Relaxed structures from a DFT study of N on C's site at the coherent twin boundary on (111) in SiC (F-43m)

They can include metastable forms and reference structures, such as a clean host or a free molecule. Learned potentials proposed many of the starting structures, and made any amorphous part.

A guest at one site (C167NSi168, charge +1), relaxed in r2SCAN:
336
Lattice="9.2414 -5.3355 0 0 10.671 0 0 0 35.2273" pbc="T T T"
C 4.622 -2.668 1.884
C 7.701 -2.667 1.884
C 0 0 1.884
C 3.08 0 1.884
C 6.161 0.001 1.882
C 1.54 2.668 1.884
C 4.619 2.667 1.884
C 7.701 2.669 1.884
C 0 5.338 1.884
C 3.08 5.336 1.882
C 6.161 5.336 1.884
C 1.54 8.004 1.884
Si 6.162 -3.557 2.505
Si 1.54 -0.889 2.503
Si 4.621 -0.889 2.503
Si 7.701 -0.888 2.503
Si 0 1.779 2.503
Si 3.078 1.778 2.505
Si 6.16 1.779 2.503
Si 1.54 4.448 2.503
Si 4.62 4.446 2.503
Si 7.701 4.447 2.503
Si 0 7.117 2.505
Si 3.081 7.114 2.503
C 6.164 -3.558 4.404
C 1.54 -0.889 4.402
C 4.621 -0.89 4.398
C 7.701 -0.887 4.398
C 0 1.779 4.402
C 3.077 1.777 4.404
C 6.159 1.778 4.398
C 1.54 4.448 4.398
C 4.619 4.446 4.398
C 7.701 4.447 4.402
C 0 7.118 4.404
C 3.081 7.114 4.398
Si 7.704 -4.448 5.019
Si 3.083 -1.78 5.017
Si 6.162 -1.777 5.018
Si 1.537 0.888 5.019
Si 4.62 0.888 5.018
Si 7.7 0.891 5.019
Si 0 3.561 5.017
Si 3.079 3.558 5.019
Si 6.158 3.556 5.017
Si 1.541 6.226 5.019
Si 4.621 6.224 5.019
Si 0 8.897 5.019
C 7.707 -4.45 6.932
C 3.082 -1.779 6.911
C 6.163 -1.779 6.912
C 1.533 0.886 6.932
C 4.618 0.888 6.912
C 7.7 0.892 6.912
C 0 3.56 6.911
C 3.078 3.557 6.912
C 6.158 3.556 6.911
C 1.54 6.228 6.912
C 4.622 6.224 6.912
C 0 8.901 6.932
Si 4.623 -2.669 7.539
Si 7.703 -2.661 7.537
Si 0 0 7.517
Si 3.085 -0.005 7.537
Si 6.161 0 7.539
Si 1.538 2.675 7.537
Si 4.618 2.667 7.539
Si 7.694 2.667 7.537
Si 0 5.339 7.539
Si 3.08 5.336 7.539
Si 6.156 5.331 7.537
Si 1.547 8.003 7.537
C 4.622 -2.668 9.434
C 7.714 -2.68 9.432
N 0 0 9.432
C 3.062 -0.005 9.432
C 6.161 0 9.433
C 1.527 2.655 9.432
C 4.619 2.667 9.434
C 7.705 2.686 9.433
C 0 5.338 9.434
C 3.08 5.336 9.433
C 6.178 5.331 9.433
C 1.536 8.022 9.432
Si 7.681 -4.434 10.068
Si 3.086 -1.781 10.069
Si 6.161 -1.78 10.065
Si 1.56 0.901 10.068
Si 4.619 0.89 10.065
Si 7.702 0.891 10.065
Si 0 3.564 10.069
Si 3.08 3.556 10.065
Si 6.155 3.554 10.069
Si 1.539 6.226 10.065
Si 4.622 6.226 10.065
Si 0 8.87 10.068
C 7.714 -4.453 11.931
C 3.082 -1.779 11.947
C 6.164 -1.779 11.945
C 1.527 0.882 11.931
C 4.618 0.888 11.945
C 7.7 0.893 11.945
C 0 3.559 11.947
C 3.077 3.557 11.945
C 6.159 3.556 11.947
C 1.541 6.228 11.945
C 4.623 6.223 11.945
C 0 8.908 11.931
Si 6.16 -3.556 12.576
Si 1.545 -0.892 12.582
Si 4.623 -0.89 12.582
Si 7.701 -0.887 12.582
Si 0 1.785 12.582
Si 3.081 1.779 12.576
Si 6.159 1.778 12.582
Si 1.54 4.449 12.582
Si 4.619 4.446 12.582
Si 7.696 4.444 12.582
Si 0 7.113 12.576
Si 3.082 7.113 12.582
C 6.165 -3.559 14.455
C 1.54 -0.889 14.457
C 4.622 -0.89 14.46
C 7.701 -0.888 14.46
C 0 1.778 14.457
C 3.076 1.776 14.455
C 6.16 1.778 14.46
C 1.54 4.448 14.46
C 4.62 4.446 14.46
C 7.702 4.447 14.457
C 0 7.119 14.455
C 3.082 7.114 14.46
Si 4.622 -2.668 15.093
Si 7.702 -2.666 15.094
Si 0 0 15.095
Si 3.081 -0.001 15.094
Si 6.161 0 15.096
Si 1.54 2.669 15.094
Si 4.619 2.667 15.094
Si 7.7 2.668 15.094
Si 0 5.338 15.094
Si 3.08 5.336 15.096
Si 6.16 5.335 15.094
Si 1.541 8.004 15.094
C 4.622 -2.668 16.974
C 7.702 -2.667 16.974
C 0 0 16.974
C 3.08 0 16.974
C 6.161 0 16.976
C 1.54 2.668 16.974
C 4.619 2.667 16.974
C 7.701 2.669 16.974
C 0 5.338 16.974
C 3.08 5.336 16.976
C 6.161 5.336 16.974
C 1.54 8.004 16.974
Si 7.701 -4.446 17.608
Si 3.081 -1.778 17.608
Si 6.161 -1.778 17.609
Si 1.54 0.89 17.608
Si 4.62 0.889 17.609
Si 7.701 0.89 17.609
Si 0 3.558 17.608
Si 3.08 3.557 17.609
Si 6.16 3.557 17.608
Si 1.54 6.226 17.609
Si 4.621 6.225 17.609
Si 0 8.893 17.608
C 7.701 -4.446 19.49
C 3.081 -1.778 19.49
C 6.161 -1.778 19.49
C 1.54 0.89 19.49
C 4.62 0.89 19.49
C 7.701 0.89 19.49
C 0 3.558 19.49
C 3.08 3.557 19.49
C 6.161 3.557 19.49
C 1.54 6.226 19.49
C 4.621 6.225 19.49
C 0 8.893 19.49
Si 6.161 -3.557 20.123
Si 1.54 -0.889 20.122
Si 4.621 -0.889 20.123
Si 7.701 -0.889 20.123
Si 0 1.779 20.122
Si 3.08 1.779 20.123
Si 6.161 1.779 20.123
Si 1.54 4.447 20.123
Si 4.621 4.447 20.123
Si 7.701 4.447 20.122
Si 0 7.115 20.123
Si 3.081 7.115 20.123
C 6.161 -3.556 22.006
C 1.54 -0.889 22.006
C 4.621 -0.889 22.006
C 7.701 -0.889 22.006
C 0 1.779 22.006
C 3.08 1.779 22.006
C 6.161 1.779 22.006
C 1.54 4.447 22.006
C 4.621 4.447 22.006
C 7.701 4.447 22.006
C 0 7.115 22.006
C 3.081 7.115 22.006
Si 4.621 -2.667 22.637
Si 7.701 -2.667 22.637
Si 0 0.001 22.636
Si 3.08 0.001 22.637
Si 6.161 0.001 22.637
Si 1.54 2.668 22.637
Si 4.621 2.668 22.637
Si 7.701 2.668 22.637
Si 0 5.336 22.637
Si 3.08 5.336 22.637
Si 6.161 5.336 22.637
Si 1.54 8.004 22.637
C 4.621 -2.667 24.521
C 7.701 -2.667 24.521
C 0 0.001 24.521
C 3.08 0.001 24.521
C 6.161 0.001 24.521
C 1.54 2.668 24.521
C 4.621 2.668 24.521
C 7.701 2.668 24.521
C 0 5.336 24.521
C 3.08 5.336 24.521
C 6.161 5.336 24.521
C 1.54 8.004 24.521
Si 7.701 -4.446 25.155
Si 3.08 -1.778 25.155
Si 6.161 -1.778 25.155
Si 1.54 0.89 25.155
Si 4.621 0.89 25.155
Si 7.701 0.89 25.155
Si 0 3.558 25.155
Si 3.08 3.558 25.155
Si 6.161 3.558 25.155
Si 1.54 6.225 25.155
Si 4.621 6.225 25.155
Si 0 8.893 25.155
C 7.701 -4.446 27.047
C 3.08 -1.778 27.047
C 6.161 -1.778 27.047
C 1.54 0.89 27.047
C 4.621 0.89 27.047
C 7.701 0.89 27.047
C 0 3.558 27.047
C 3.08 3.558 27.047
C 6.161 3.558 27.047
C 1.54 6.225 27.047
C 4.621 6.225 27.047
C 0 8.893 27.047
Si 4.621 -2.667 27.673
Si 7.701 -2.667 27.673
Si 0 0.001 27.673
Si 3.08 0.001 27.673
Si 6.161 0.001 27.673
Si 1.54 2.668 27.673
Si 4.621 2.668 27.673
Si 7.701 2.668 27.673
Si 0 5.336 27.673
Si 3.08 5.336 27.673
Si 6.161 5.336 27.673
Si 1.54 8.004 27.673
C 4.621 -2.667 29.561
C 7.701 -2.667 29.561
C 0 0.001 29.561
C 3.08 0.001 29.561
C 6.161 0.001 29.561
C 1.54 2.668 29.561
C 4.621 2.668 29.561
C 7.701 2.668 29.561
C 0 5.336 29.561
C 3.08 5.336 29.561
C 6.161 5.336 29.561
C 1.54 8.004 29.561
Si 6.161 -3.556 30.187
Si 1.54 -0.889 30.187
Si 4.621 -0.889 30.187
Si 7.701 -0.889 30.187
Si 0 1.779 30.187
Si 3.08 1.779 30.187
Si 6.161 1.779 30.187
Si 1.54 4.447 30.187
Si 4.621 4.447 30.187
Si 7.701 4.447 30.187
Si 0 7.115 30.187
Si 3.08 7.115 30.187
C 6.161 -3.556 32.078
C 1.54 -0.889 32.078
C 4.621 -0.889 32.078
C 7.701 -0.889 32.078
C 0 1.779 32.078
C 3.08 1.779 32.078
C 6.161 1.779 32.078
C 1.54 4.447 32.078
C 4.62 4.447 32.078
C 7.701 4.447 32.078
C 0 7.115 32.078
C 3.08 7.115 32.078
Si 7.701 -4.446 32.701
Si 3.08 -1.778 32.702
Si 6.161 -1.778 32.701
Si 1.54 0.89 32.701
Si 4.62 0.89 32.701
Si 7.701 0.89 32.701
Si 0 3.558 32.702
Si 3.08 3.558 32.701
Si 6.161 3.557 32.702
Si 1.54 6.225 32.701
Si 4.621 6.225 32.701
Si 0 8.893 32.701
C 7.701 -4.446 34.594
C 3.081 -1.778 34.595
C 6.161 -1.778 34.594
C 1.54 0.89 34.594
C 4.62 0.89 34.594
C 7.701 0.89 34.594
C 0 3.558 34.595
C 3.08 3.557 34.594
C 6.16 3.557 34.595
C 1.54 6.226 34.594
C 4.621 6.225 34.594
C 0 8.893 34.594
Si 4.621 -2.668 35.216
Si 7.701 -2.667 35.216
Si 0 0.001 35.216
Si 3.08 0 35.216
Si 6.161 0.001 35.216
Si 1.54 2.668 35.216
Si 4.62 2.668 35.216
Si 7.701 2.668 35.216
Si 0 5.337 35.216
Si 3.08 5.336 35.216
Si 6.161 5.336 35.216
Si 1.54 8.004 35.216

A guest at one site (C167NSi168, charge +1), relaxed in r2SCAN:
336
Lattice="9.2414 -5.3355 0 0 10.671 0 0 0 35.2273" pbc="T T T"
C 4.622 -2.668 1.881
C 7.704 -2.669 1.887
C 0 0.001 1.884
C 3.081 0.001 1.884
C 6.162 0 1.881
C 1.54 2.668 1.884
C 4.618 2.667 1.887
C 7.7 2.668 1.881
C 0 5.337 1.881
C 3.08 5.337 1.881
C 6.16 5.335 1.881
C 1.54 8.007 1.887
Si 6.161 -3.558 2.502
Si 1.54 -0.885 2.501
Si 4.623 -0.89 2.5
Si 7.703 -0.888 2.502
Si 0.003 1.777 2.501
Si 3.077 1.777 2.501
Si 6.161 1.778 2.502
Si 9.24 1.78 2.502
Si 1.54 4.45 2.5
Si 4.619 4.447 2.502
Si 7.699 4.445 2.5
Si 3.082 7.116 2.502
C 6.163 -3.558 4.397
C 1.54 -0.881 4.414
C 4.622 -0.89 4.395
C 7.703 -0.89 4.397
C 0.007 1.775 4.414
C 3.074 1.775 4.414
C 6.159 1.778 4.397
C 1.54 4.449 4.395
C 4.619 4.446 4.397
C 7.7 4.446 4.395
C 0 7.117 4.397
C 3.081 7.117 4.397
Si 3.086 -1.779 5.016
Si 6.163 -1.779 5.018
Si 1.54 0.89 4.995
Si 4.625 0.885 5.016
Si 7.701 0.89 5.018
Si 0.002 3.563 5.016
Si 3.079 3.563 5.016
Si 6.159 3.556 5.018
Si 9.236 3.556 5.016
Si 1.54 6.228 5.018
Si 4.621 6.225 5.018
Si 7.697 6.221 5.016
C 7.72 -4.443 6.906
C 3.069 -1.763 6.906
C 6.161 -1.778 6.907
N 1.54 0.89 6.908
C 4.602 0.893 6.906
C 7.701 0.89 6.908
C 0.007 3.54 6.906
C 3.074 3.54 6.906
C 6.161 3.558 6.907
C 1.54 6.225 6.907
C 4.621 6.225 6.908
C 0.012 8.908 6.906
Si 4.622 -2.665 7.547
Si 7.697 -2.665 7.547
Si 6.159 -0.001 7.547
Si 4.625 2.671 7.547
Si 7.7 2.671 7.547
Si 0.003 5.336 7.547
Si 3.078 5.336 7.547
Si 6.163 5.334 7.547
Si 1.54 7.999 7.547
Si 3.099 -0.01 7.551
Si 1.54 2.69 7.551
Si 9.223 5.325 7.551
C 4.618 -2.666 9.432
C 7.699 -2.666 9.432
C 0.011 0.007 9.419
C 3.07 0.007 9.419
C 6.158 0.002 9.432
C 1.54 2.656 9.419
C 4.623 2.67 9.432
C 7.703 2.67 9.432
C 0 5.333 9.432
C 3.08 5.333 9.432
C 6.164 5.337 9.432
C 1.54 8.001 9.432
Si 7.699 -4.441 10.064
Si 6.158 -1.776 10.067
Si 9.236 -1.778 10.064
Si 1.54 0.89 10.074
Si 4.623 0.894 10.064
Si 7.701 0.89 10.065
Si 3.086 3.557 10.064
Si 6.164 3.559 10.067
Si 1.54 6.222 10.067
Si 4.621 6.225 10.065
Si 0.003 8.889 10.065
Si 3.078 8.889 10.065
C 7.704 -4.447 11.942
C 3.08 -1.775 11.942
C 6.161 -1.778 11.945
C 1.54 0.89 11.945
C 4.618 0.889 11.942
C 7.701 0.89 11.944
C 0.002 3.556 11.942
C 3.078 3.556 11.942
C 6.161 3.557 11.945
C 1.54 6.225 11.945
C 4.621 6.225 11.944
C 0 8.896 11.942
Si 6.161 -3.557 12.579
Si 1.54 -0.89 12.581
Si 4.621 -0.889 12.58
Si 7.701 -0.889 12.579
Si -0.001 1.779 12.581
Si 3.081 1.779 12.581
Si 6.161 1.779 12.579
Si 1.54 4.447 12.58
Si 4.62 4.447 12.579
Si 7.701 4.447 12.58
Si 0 7.115 12.579
Si 3.081 7.115 12.579
C 6.161 -3.557 14.459
C 1.54 -0.888 14.46
C 4.621 -0.889 14.46
C 7.702 -0.889 14.459
C 0 1.779 14.46
C 3.08 1.779 14.46
C 6.16 1.779 14.459
C 1.54 4.447 14.46
C 4.62 4.446 14.459
C 7.701 4.447 14.46
C 0 7.115 14.459
C 3.08 7.115 14.459
Si 4.621 -2.667 15.094
Si 7.701 -2.667 15.094
Si 0 0 15.094
Si 3.081 0 15.094
Si 6.161 0 15.094
Si 1.54 2.669 15.094
Si 4.621 2.668 15.094
Si 7.701 2.668 15.094
Si 0 5.336 15.094
Si 3.08 5.336 15.094
Si 6.161 5.336 15.094
Si 1.54 8.004 15.094
C 4.621 -2.667 16.975
C 7.701 -2.667 16.975
C 0 0.001 16.975
C 3.08 0.001 16.975
C 6.161 0 16.975
C 1.54 2.668 16.975
C 4.621 2.668 16.975
C 7.701 2.668 16.975
C 0 5.336 16.975
C 3.08 5.336 16.975
C 6.161 5.336 16.975
C 1.54 8.004 16.975
Si 7.701 -4.446 17.608
Si 3.08 -1.778 17.608
Si 6.161 -1.778 17.608
Si 1.54 0.89 17.608
Si 4.621 0.89 17.608
Si 7.701 0.89 17.608
Si 0 3.558 17.608
Si 3.08 3.558 17.608
Si 6.161 3.557 17.608
Si 1.54 6.225 17.608
Si 4.621 6.225 17.608
Si 0 8.893 17.608
C 7.701 -4.446 19.491
C 3.08 -1.778 19.491
C 6.161 -1.778 19.491
C 1.54 0.89 19.491
C 4.621 0.89 19.491
C 7.701 0.89 19.491
C 0 3.558 19.491
C 3.08 3.558 19.491
C 6.161 3.558 19.491
C 1.54 6.225 19.491
C 4.621 6.225 19.491
C 0 8.893 19.491
Si 6.161 -3.556 20.122
Si 1.54 -0.889 20.122
Si 4.621 -0.889 20.122
Si 7.701 -0.889 20.122
Si 0 1.779 20.122
Si 3.08 1.779 20.122
Si 6.161 1.779 20.122
Si 1.54 4.447 20.122
Si 4.621 4.447 20.122
Si 7.701 4.447 20.122
Si 0 7.115 20.122
Si 3.08 7.115 20.122
C 6.161 -3.556 22.007
C 1.54 -0.889 22.007
C 4.621 -0.889 22.007
C 7.701 -0.889 22.007
C 0 1.779 22.007
C 3.08 1.779 22.007
C 6.161 1.779 22.007
C 1.54 4.447 22.007
C 4.621 4.447 22.007
C 7.701 4.447 22.007
C 0 7.115 22.007
C 3.08 7.115 22.007
Si 4.621 -2.667 22.636
Si 7.701 -2.667 22.636
Si 0 0.001 22.635
Si 3.08 0.001 22.635
Si 6.161 0.001 22.636
Si 1.54 2.668 22.635
Si 4.621 2.668 22.636
Si 7.701 2.668 22.636
Si 0 5.336 22.636
Si 3.08 5.336 22.636
Si 6.161 5.336 22.636
Si 1.54 8.004 22.636
C 4.621 -2.667 24.522
C 7.701 -2.667 24.522
C 0 0.001 24.522
C 3.08 0.001 24.522
C 6.161 0.001 24.522
C 1.54 2.668 24.522
C 4.621 2.668 24.522
C 7.701 2.668 24.522
C 0 5.336 24.522
C 3.08 5.336 24.522
C 6.161 5.336 24.522
C 1.54 8.004 24.522
Si 7.701 -4.446 25.154
Si 3.08 -1.778 25.154
Si 6.161 -1.778 25.154
Si 1.54 0.89 25.154
Si 4.621 0.89 25.154
Si 7.701 0.89 25.154
Si 0 3.558 25.154
Si 3.08 3.558 25.154
Si 6.161 3.558 25.154
Si 1.54 6.225 25.154
Si 4.621 6.225 25.154
Si 0 8.893 25.154
C 7.701 -4.446 27.048
C 3.08 -1.778 27.048
C 6.161 -1.778 27.047
C 1.54 0.89 27.048
C 4.621 0.89 27.048
C 7.701 0.89 27.048
C 0 3.558 27.048
C 3.08 3.558 27.048
C 6.161 3.558 27.047
C 1.54 6.225 27.047
C 4.621 6.225 27.048
C 0 8.893 27.048
Si 4.621 -2.667 27.671
Si 7.701 -2.667 27.671
Si 0 0.001 27.671
Si 3.081 0.001 27.671
Si 6.161 0.001 27.671
Si 1.54 2.668 27.671
Si 4.621 2.668 27.671
Si 7.701 2.668 27.671
Si 0 5.336 27.671
Si 3.08 5.336 27.671
Si 6.161 5.336 27.671
Si 1.54 8.004 27.671
C 4.621 -2.667 29.561
C 7.701 -2.667 29.561
C 0 0.001 29.561
C 3.081 0.001 29.561
C 6.161 0.001 29.561
C 1.54 2.668 29.561
C 4.621 2.668 29.561
C 7.701 2.668 29.561
C 0 5.336 29.561
C 3.08 5.336 29.561
C 6.161 5.336 29.561
C 1.54 8.004 29.561
Si 6.161 -3.556 30.185
Si 1.54 -0.889 30.185
Si 4.621 -0.889 30.185
Si 7.701 -0.889 30.185
Si 0 1.779 30.185
Si 3.081 1.779 30.185
Si 6.161 1.779 30.185
Si 1.54 4.447 30.185
Si 4.621 4.447 30.185
Si 7.701 4.447 30.185
Si 0 7.115 30.185
Si 3.081 7.115 30.185
C 6.161 -3.557 32.077
C 1.54 -0.889 32.078
C 4.621 -0.889 32.078
C 7.701 -0.889 32.077
C 0 1.779 32.078
C 3.081 1.779 32.078
C 6.161 1.779 32.077
C 1.54 4.447 32.078
C 4.621 4.447 32.077
C 7.701 4.447 32.078
C 0 7.115 32.077
C 3.081 7.115 32.077
Si 7.701 -4.446 32.7
Si 3.081 -1.778 32.7
Si 6.162 -1.778 32.7
Si 1.54 0.89 32.699
Si 4.621 0.89 32.7
Si 7.701 0.89 32.699
Si 0 3.558 32.7
Si 3.081 3.558 32.7
Si 6.16 3.557 32.7
Si 1.54 6.226 32.7
Si 4.621 6.225 32.699
Si 0 8.893 32.7
C 7.701 -4.446 34.594
C 3.081 -1.778 34.594
C 6.162 -1.779 34.595
C 1.54 0.89 34.594
C 4.621 0.89 34.594
C 7.701 0.89 34.593
C 0 3.558 34.594
C 3.08 3.558 34.594
C 6.16 3.557 34.595
C 1.54 6.227 34.595
C 4.621 6.225 34.593
C 0 8.893 34.594
Si 4.622 -2.668 35.214
Si 7.703 -2.668 35.215
Si 0 0.001 35.213
Si 3.081 0.001 35.213
Si 6.162 0 35.214
Si 1.54 2.668 35.213
Si 4.619 2.667 35.215
Si 7.701 2.668 35.214
Si 0 5.337 35.214
Si 3.081 5.337 35.214
Si 6.16 5.336 35.214
Si 1.54 8.006 35.215

A guest at one site (C167NSi168, charge +1), relaxed in r2SCAN:
336
Lattice="9.2414 -5.3355 0 0 10.671 0 0 0 35.2273" pbc="T T T"
C 4.621 -2.668 1.882
C 7.702 -2.668 1.882
C 0.001 0 1.882
C 3.081 0 1.882
C 6.162 0 1.882
C 1.541 2.668 1.882
C 4.621 2.668 1.882
C 7.701 2.668 1.882
C 0.001 5.336 1.882
C 3.081 5.336 1.882
C 6.161 5.336 1.882
C 1.541 8.004 1.882
Si 6.162 -3.557 2.504
Si 1.541 -0.889 2.504
Si 4.621 -0.889 2.504
Si 7.702 -0.889 2.504
Si 0.001 1.779 2.504
Si 3.081 1.779 2.504
Si 6.161 1.778 2.504
Si 1.541 4.447 2.504
Si 4.621 4.446 2.504
Si 7.702 4.446 2.504
Si 0 7.115 2.504
Si 3.081 7.115 2.504
C 6.162 -3.557 4.399
C 1.541 -0.889 4.399
C 4.621 -0.889 4.399
C 7.702 -0.889 4.399
C 0.001 1.779 4.399
C 3.081 1.779 4.399
C 6.161 1.778 4.399
C 1.541 4.447 4.399
C 4.62 4.446 4.399
C 7.701 4.446 4.399
C 0 7.115 4.399
C 3.081 7.115 4.399
Si 7.702 -4.447 5.019
Si 3.081 -1.778 5.019
Si 6.162 -1.779 5.018
Si 1.541 0.889 5.017
Si 4.62 0.889 5.019
Si 7.702 0.889 5.019
Si 0.001 3.557 5.019
Si 3.08 3.557 5.019
Si 6.161 3.557 5.018
Si 1.541 6.225 5.018
Si 4.621 6.225 5.019
Si 0 8.894 5.019
C 7.703 -4.447 6.916
C 3.081 -1.777 6.916
C 6.161 -1.778 6.912
C 1.54 0.889 6.915
C 4.619 0.888 6.916
C 7.701 0.889 6.913
C 0.002 3.556 6.916
C 3.079 3.556 6.916
C 6.161 3.557 6.912
C 1.54 6.225 6.912
C 4.621 6.225 6.913
C 0 8.894 6.916
Si 4.621 -2.668 7.537
Si 7.7 -2.667 7.537
Si 0.002 0.001 7.537
Si 3.079 0.001 7.537
Si 6.161 0 7.537
Si 1.54 2.666 7.537
Si 4.622 2.668 7.537
Si 7.701 2.668 7.537
Si 0 5.336 7.537
Si 3.081 5.336 7.537
Si 6.161 5.335 7.537
Si 1.54 8.002 7.537
C 4.619 -2.667 9.437
C 7.7 -2.667 9.436
C 6.159 0 9.437
C 4.622 2.668 9.436
C 7.702 2.669 9.437
C 0 5.334 9.437
C 3.08 5.334 9.437
C 6.163 5.336 9.437
C 1.54 8.002 9.436
C 0.006 0.003 9.453
C 3.074 0.003 9.453
C 1.54 2.661 9.453
Si 1.54 0.889 10.031
Si 7.697 -4.443 10.054
Si 6.159 -1.778 10.057
Si 9.236 -1.777 10.054
Si 4.625 0.893 10.054
Si 7.701 0.889 10.056
Si 3.086 3.559 10.054
Si 6.163 3.558 10.057
Si 1.54 6.223 10.057
Si 4.621 6.225 10.056
Si 0.001 8.887 10.054
Si 3.079 8.887 10.054
C 7.719 -4.45 11.944
C 3.074 -1.761 11.944
C 6.161 -1.779 11.946
N 1.54 0.889 11.945
C 4.602 0.886 11.944
C 7.701 0.889 11.945
C 0.012 3.543 11.944
C 3.068 3.543 11.944
C 6.161 3.557 11.946
C 1.54 6.225 11.946
C 4.621 6.225 11.945
C 0.006 8.91 11.944
Si 6.162 -3.556 12.58
Si 9.222 -3.546 12.584
Si 4.624 -0.892 12.582
Si 7.7 -0.891 12.58
Si 3.099 1.789 12.584
Si 6.159 1.78 12.58
Si 4.621 4.444 12.58
Si 7.697 4.444 12.582
Si 1.54 4.451 12.582
Si 0.002 7.114 12.58
Si 3.078 7.114 12.58
Si 1.54 9.759 12.584
C 1.54 -0.875 14.447
C 0.013 1.771 14.447
C 3.068 1.771 14.447
C 6.163 -3.559 14.46
C 4.622 -0.89 14.461
C 7.704 -0.89 14.46
C 6.159 1.776 14.46
C 1.54 4.448 14.461
C 4.618 4.445 14.46
C 7.7 4.445 14.461
C -0.001 7.116 14.46
C 3.081 7.117 14.46
Si 4.622 -2.669 15.097
Si 7.7 -2.667 15.091
Si 3.086 -0.003 15.097
Si 6.163 -0.001 15.097
Si 1.54 2.674 15.097
Si 4.622 2.668 15.091
Si 7.699 2.666 15.097
Si 0 5.337 15.097
Si 3.08 5.337 15.097
Si 6.159 5.334 15.097
Si 9.236 5.332 15.097
Si 1.54 8.002 15.091
C 4.622 -2.668 16.975
C 7.705 -2.67 16.97
C 0 0 16.973
C 3.08 0 16.973
C 6.162 -0.001 16.975
C 1.54 2.667 16.973
C 4.616 2.665 16.97
C 7.7 2.667 16.975
C 0 5.336 16.975
C 3.08 5.336 16.975
C 6.16 5.334 16.975
C 1.54 8.008 16.97
Si 3.082 -1.779 17.609
Si 6.163 -1.78 17.608
Si 1.54 0.889 17.61
Si 4.621 0.888 17.609
Si 7.701 0.889 17.611
Si 0.001 3.558 17.609
Si 3.08 3.558 17.609
Si 6.159 3.556 17.608
Si 9.24 3.557 17.609
Si 1.54 6.226 17.608
Si 4.621 6.225 17.611
Si 7.7 6.223 17.609
C 7.702 -4.447 19.489
C 3.081 -1.778 19.489
C 6.163 -1.78 19.489
C 1.54 0.889 19.489
C 4.621 0.889 19.489
C 7.701 0.889 19.491
C 0 3.557 19.489
C 3.08 3.557 19.489
C 6.16 3.556 19.489
C 1.54 6.226 19.489
C 4.621 6.225 19.491
C 0 8.893 19.489
Si 6.161 -3.558 20.124
Si 1.54 -0.889 20.124
Si 4.622 -0.89 20.123
Si 7.702 -0.889 20.124
Si 0 1.778 20.124
Si 3.081 1.778 20.124
Si 6.161 1.778 20.124
Si 1.54 4.447 20.123
Si 4.62 4.446 20.124
Si 7.701 4.446 20.123
Si 0 7.114 20.124
Si 3.081 7.114 20.124
C 6.161 -3.557 22.006
C 1.541 -0.889 22.005
C 4.621 -0.89 22.005
C 7.702 -0.889 22.006
C 0 1.778 22.005
C 3.081 1.778 22.005
C 6.161 1.778 22.006
C 1.541 4.447 22.005
C 4.621 4.446 22.006
C 7.701 4.446 22.005
C 0 7.114 22.006
C 3.081 7.114 22.006
Si 4.621 -2.668 22.637
Si 7.702 -2.668 22.638
Si 0 0 22.637
Si 3.081 0 22.637
Si 6.161 0 22.637
Si 1.541 2.668 22.637
Si 4.621 2.668 22.638
Si 7.701 2.668 22.637
Si 0 5.336 22.637
Si 3.081 5.336 22.637
Si 6.161 5.335 22.637
Si 1.541 8.003 22.638
C 4.621 -2.668 24.52
C 7.702 -2.668 24.52
C 0 0 24.52
C 3.081 0 24.52
C 6.161 0 24.52
C 1.541 2.668 24.52
C 4.621 2.668 24.52
C 7.702 2.668 24.52
C 0.001 5.336 24.52
C 3.081 5.336 24.52
C 6.161 5.335 24.52
C 1.541 8.003 24.52
Si 7.702 -4.446 25.156
Si 3.081 -1.778 25.156
Si 6.161 -1.779 25.156
Si 1.541 0.889 25.155
Si 4.621 0.889 25.156
Si 7.702 0.889 25.156
Si 0 3.557 25.156
Si 3.081 3.557 25.156
Si 6.161 3.557 25.156
Si 1.541 6.225 25.156
Si 4.621 6.225 25.156
Si 0 8.893 25.156
C 7.702 -4.446 27.046
C 3.081 -1.778 27.046
C 6.162 -1.778 27.046
C 1.541 0.889 27.046
C 4.621 0.889 27.046
C 7.702 0.889 27.046
C 0.001 3.557 27.046
C 3.081 3.557 27.046
C 6.161 3.557 27.046
C 1.541 6.225 27.046
C 4.621 6.225 27.046
C 0.001 8.893 27.046
Si 4.621 -2.668 27.674
Si 7.702 -2.668 27.674
Si 0.001 0 27.674
Si 3.081 0 27.674
Si 6.162 0 27.674
Si 1.541 2.668 27.674
Si 4.621 2.668 27.674
Si 7.702 2.668 27.674
Si 0.001 5.336 27.674
Si 3.081 5.336 27.674
Si 6.162 5.336 27.674
Si 1.541 8.003 27.674
C 4.621 -2.668 29.56
C 7.702 -2.668 29.56
C 0.001 0 29.56
C 3.081 0 29.56
C 6.162 0 29.56
C 1.541 2.668 29.56
C 4.621 2.668 29.56
C 7.702 2.668 29.56
C 0.001 5.336 29.56
C 3.081 5.336 29.56
C 6.162 5.336 29.56
C 1.541 8.003 29.56
Si 6.162 -3.557 30.188
Si 1.541 -0.889 30.188
Si 4.621 -0.889 30.188
Si 7.702 -0.889 30.188
Si 0.001 1.779 30.188
Si 3.081 1.779 30.188
Si 6.162 1.779 30.188
Si 1.541 4.446 30.188
Si 4.621 4.446 30.188
Si 7.702 4.446 30.188
Si 0.001 7.114 30.188
Si 3.081 7.114 30.188
C 6.162 -3.557 32.077
C 1.541 -0.889 32.077
C 4.621 -0.889 32.077
C 7.702 -0.889 32.077
C 0.001 1.779 32.077
C 3.081 1.779 32.077
C 6.162 1.779 32.077
C 1.541 4.446 32.077
C 4.621 4.446 32.077
C 7.702 4.446 32.077
C 0.001 7.114 32.077
C 3.081 7.114 32.077
Si 7.702 -4.446 32.702
Si 3.081 -1.778 32.702
Si 6.162 -1.778 32.702
Si 1.541 0.889 32.702
Si 4.621 0.889 32.702
Si 7.702 0.889 32.702
Si 0.001 3.557 32.702
Si 3.081 3.557 32.702
Si 6.162 3.557 32.702
Si 1.541 6.225 32.702
Si 4.621 6.225 32.702
Si 0.001 8.893 32.702
C 7.702 -4.446 34.593
C 3.081 -1.778 34.593
C 6.162 -1.778 34.593
C 1.541 0.889 34.593
C 4.621 0.889 34.593
C 7.702 0.889 34.593
C 0.001 3.557 34.593
C 3.081 3.557 34.593
C 6.161 3.557 34.593
C 1.541 6.225 34.593
C 4.621 6.225 34.593
C 0.001 8.893 34.593
Si 4.621 -2.668 35.217
Si 7.702 -2.668 35.217
Si 0.001 0 35.217
Si 3.081 0 35.217
Si 6.162 0 35.217
Si 1.541 2.668 35.217
Si 4.621 2.668 35.217
Si 7.702 2.668 35.217
Si 0.001 5.336 35.217
Si 3.081 5.336 35.217
Si 6.161 5.336 35.217
Si 1.541 8.004 35.217
